Relaxed surfaces of FeMnRh2 (Fm-3m)

Miller indices refer to the conventional cell with roughly a = 6.0 Å. A slab's termination, or an adsorbate's site, needn't be the most stable one. Unless it was free, the lattice is the bulk crystal's, which may come from another functional.

A (110) slab (5 Fe, 5 Mn and 10 Rh atoms, net moment 46.6 μB), relaxed in r2SCAN:
20
Lattice="4.2697 0 0 0 6.0383 0 0 0 22.8794" pbc="T T F"
Mn 0 3.019 7.055
Fe 0 0 7.274
Rh 2.135 1.476 7.263
Rh 2.135 4.562 7.263
Mn 2.135 0 9.33
Rh 0 1.528 9.3
Fe 2.135 3.019 9.273
Rh 0 4.511 9.3
Fe 0 0 11.44
Rh 2.135 1.515 11.44
Mn 0 3.019 11.44
Rh 2.135 4.523 11.44
Mn 2.135 0 13.549
Rh 0 1.528 13.58
Fe 2.135 3.019 13.607
Rh 0 4.511 13.58
Fe 0 0 15.605
Rh 2.135 1.476 15.617
Rh 2.135 4.562 15.617
Mn 0 3.019 15.824

A (331) slab (16 Fe, 16 Mn and 32 Rh atoms, net moment 149.4 μB), relaxed in r2SCAN:
64
Lattice="4.2697 0 0 0 18.6113 0 0 0 25.4222" pbc="T T F"
Mn 0 3.016 7.23
Rh 2.135 1.48 7.642
Rh 0 10.752 7.664
Fe 0 0.043 7.97
Fe 2.135 9.297 8.036
Rh 0 7.866 8.316
Rh 2.135 17.201 8.278
Mn 2.135 6.299 8.403
Mn 0 15.641 8.427
Rh 2.135 14.159 8.949
Rh 0 4.893 8.987
Fe 2.135 3.479 9.206
Fe 0 12.725 9.291
Rh 0 1.981 9.62
Rh 2.135 11.289 9.569
Mn 2.135 0.5 9.965
Mn 0 9.802 9.974
Rh 2.135 8.303 10.31
Rh 0 17.608 10.272
Fe 0 6.854 10.627
Fe 2.135 16.141 10.572
Rh 2.135 5.418 10.976
Rh 0 14.704 10.953
Mn 2.135 13.235 11.315
Mn 0 3.937 11.351
Rh 2.135 2.461 11.668
Rh 0 11.763 11.683
Fe 0 0.972 12.024
Fe 2.135 10.28 12.016
Rh 0 8.817 12.381
Rh 2.135 18.107 12.35
Mn 2.135 7.349 12.735
Mn 0 16.65 12.688
Rh 2.135 15.182 13.041
Rh 0 5.892 13.072
Fe 2.135 4.415 13.399
Fe 0 13.718 13.407
Rh 2.135 12.236 13.739
Rh 0 2.926 13.754
Mn 2.135 1.451 14.072
Mn 0 10.764 14.107
Rh 0 18.581 14.447
Rh 2.135 9.294 14.469
Fe 2.135 17.145 14.795
Fe 0 7.858 14.85
Rh 2.135 6.391 15.15
Rh 0 15.696 15.112
Mn 2.135 14.196 15.448
Mn 0 4.888 15.457
Rh 2.135 3.407 15.802
Rh 0 12.71 15.853
Fe 2.135 11.274 16.131
Fe 0 1.909 16.216
Rh 2.135 0.494 16.435
Rh 0 9.84 16.473
Mn 2.135 8.358 16.995
Mn 0 17.7 17.019
Rh 0 6.798 17.144
Rh 2.135 16.133 17.106
Fe 0 14.702 17.386
Fe 2.135 5.344 17.452
Rh 0 3.907 17.78
Rh 2.135 13.247 17.758
Mn 2.135 2.372 18.193

A (111) slab (3 Fe, 3 Mn and 6 Rh atoms, net moment 28 μB), relaxed in r2SCAN with the first 4 atoms held:
12
Lattice="4.2697 0 0 -2.1349 3.6977 0 0 0 23.9271" pbc="T T F"
Mn 2.135 1.233 10.656
Rh 0 0 11.528
Fe 0 2.465 12.399
Rh 2.135 1.233 13.271
Mn 0 2.465 7.195
Rh 2.135 1.233 8.146
Fe 0 0 8.846
Rh 0 2.465 9.789
Mn 0 0 14.142
Rh 0 2.465 15.051
Fe 2.135 1.233 15.805
Rh 0 0 16.633

A (100) slab (4 Fe, 4 Mn and 8 Rh atoms, net moment 37.1 μB), relaxed in r2SCAN with the first 8 atoms held:
16
Lattice="4.2697 0 0 0 4.2697 0 0 0 24.907" pbc="T T F"
Rh 2.135 0 10.189
Rh 0 2.135 10.189
Fe 0 0 11.699
Mn 2.135 2.135 11.699
Rh 2.135 0 13.208
Rh 0 2.135 13.208
Mn 0 0 14.718
Fe 2.135 2.135 14.718
Rh 2.135 0 7.297
Rh 0 2.135 7.297
Fe 2.135 2.135 8.647
Mn 0 0 8.656
Rh 2.135 0 16.287
Rh 0 2.135 16.287
Fe 0 0 17.574
Mn 2.135 2.135 17.827
